Relaxed surfaces of LaPdSn (Pnma)

Miller indices refer to the conventional cell with roughly a = 7.6 Å, b = 4.7 Å, c = 8.0 Å. A slab's termination, or an adsorbate's site, needn't be the most stable one. Unless it was free, the lattice is the bulk crystal's, which may come from another functional.

A (101) slab (8 La, 8 Pd and 8 Sn atoms), relaxed in r2SCAN+rVV10:
24
Lattice="4.7553 0 0 0 11.0548 0 0 0 24.6522" pbc="T T F"
La 3.566 1.845 7.971
La 1.189 7.441 7.965
Sn 3.566 5.236 8.085
Pd 1.189 10.807 8.473
Sn 3.566 9.657 8.74
Pd 1.189 4.274 8.934
Sn 1.189 1.835 10.153
Pd 3.566 7.353 10.216
Sn 1.189 6.249 11.032
Pd 3.566 0.809 11.149
La 3.566 3.98 11.195
La 1.189 9.656 11.248
La 3.566 7.145 13.404
La 1.189 1.766 13.457
Pd 1.189 4.937 13.503
Sn 3.566 10.552 13.62
Pd 1.189 9.448 14.436
Sn 3.566 3.911 14.499
Pd 3.566 1.472 15.718
Sn 1.189 7.144 15.912
Pd 3.566 5.994 16.179
Sn 1.189 0.51 16.567
La 1.189 3.901 16.682
La 3.566 9.36 16.687

A (210) slab (16 La, 16 Pd and 16 Sn atoms), relaxed in r2SCAN+rVV10:
48
Lattice="7.9702 0 0 0 12.2121 0 0 0 26.7051" pbc="T T F"
La 5.72 5.524 8.334
La 6.235 11.63 8.334
Pd 7.104 2.887 8.437
Pd 4.851 8.993 8.437
Sn 4.543 2.22 8.583
Sn 7.412 8.326 8.583
Sn 0.841 4.873 9.16
Sn 3.145 10.979 9.16
La 1.53 1.61 9.487
La 2.455 7.716 9.487
Pd 3.365 4.279 9.935
Pd 0.621 10.385 9.935
Pd 4.626 0.432 10.844
Pd 7.329 6.538 10.844
La 6.391 3.257 11.327
La 5.564 9.363 11.327
Sn 4.712 6.092 11.451
Sn 7.243 12.198 11.451
Sn 3.272 2.413 12.144
Sn 0.713 8.52 12.144
La 1.649 5.265 12.494
La 2.336 11.371 12.494
Pd 0.643 1.881 12.924
Pd 3.342 7.987 12.924
Pd 4.628 4.225 13.782
Pd 7.327 10.331 13.782
La 5.634 0.841 14.211
La 6.322 6.947 14.211
Sn 7.257 3.693 14.561
Sn 4.699 9.799 14.561
Sn 0.727 0.014 15.254
Sn 3.258 6.12 15.254
La 2.406 2.849 15.378
La 1.579 8.955 15.378
Pd 0.641 5.674 15.861
Pd 3.344 11.78 15.861
Pd 7.35 1.827 16.77
Pd 4.606 7.933 16.77
La 5.515 4.496 17.218
La 6.44 10.602 17.218
Sn 4.826 1.233 17.545
Sn 7.13 7.339 17.545
Sn 0.558 3.886 18.122
Sn 3.427 9.992 18.122
Pd 3.119 3.219 18.268
Pd 0.866 9.325 18.268
La 1.735 0.582 18.371
La 2.25 6.688 18.371

A (201) slab (12 La, 12 Pd and 12 Sn atoms), relaxed in r2SCAN+rVV10:
36
Lattice="4.7553 0 0 0 17.6856 0 0 0 25.8584" pbc="T T F"
Sn 3.566 0.66 8.313
Pd 1.189 1.813 8.333
La 3.566 4.005 8.465
La 3.566 12.447 8.845
Sn 1.189 14.455 9.185
Pd 3.566 15.803 9.274
Sn 3.566 7.182 9.573
Pd 1.189 5.937 10.04
La 1.189 9.286 10.287
Sn 1.189 3.256 10.552
La 1.189 17.509 10.558
Pd 1.189 12.329 11.082
Pd 3.566 2.053 11.234
La 3.566 14.502 11.848
Sn 3.566 11.149 11.873
La 3.566 5.006 12.153
Pd 3.566 8.434 12.288
Sn 1.189 7.157 12.736
Sn 3.566 0.027 13.123
Pd 1.189 16.436 13.57
La 1.189 2.178 13.706
La 1.189 10.368 14.01
Sn 1.189 13.72 13.986
Pd 1.189 5.131 14.624
Pd 3.566 12.54 14.776
Sn 3.566 3.927 15.307
La 3.566 7.36 15.301
La 3.566 15.583 15.571
Pd 3.566 1.246 15.819
Sn 1.189 0.001 16.286
Pd 1.189 9.066 16.584
Sn 3.566 10.415 16.674
La 1.189 12.422 17.014
La 1.189 3.178 17.393
Pd 3.566 5.371 17.525
Sn 1.189 6.524 17.545
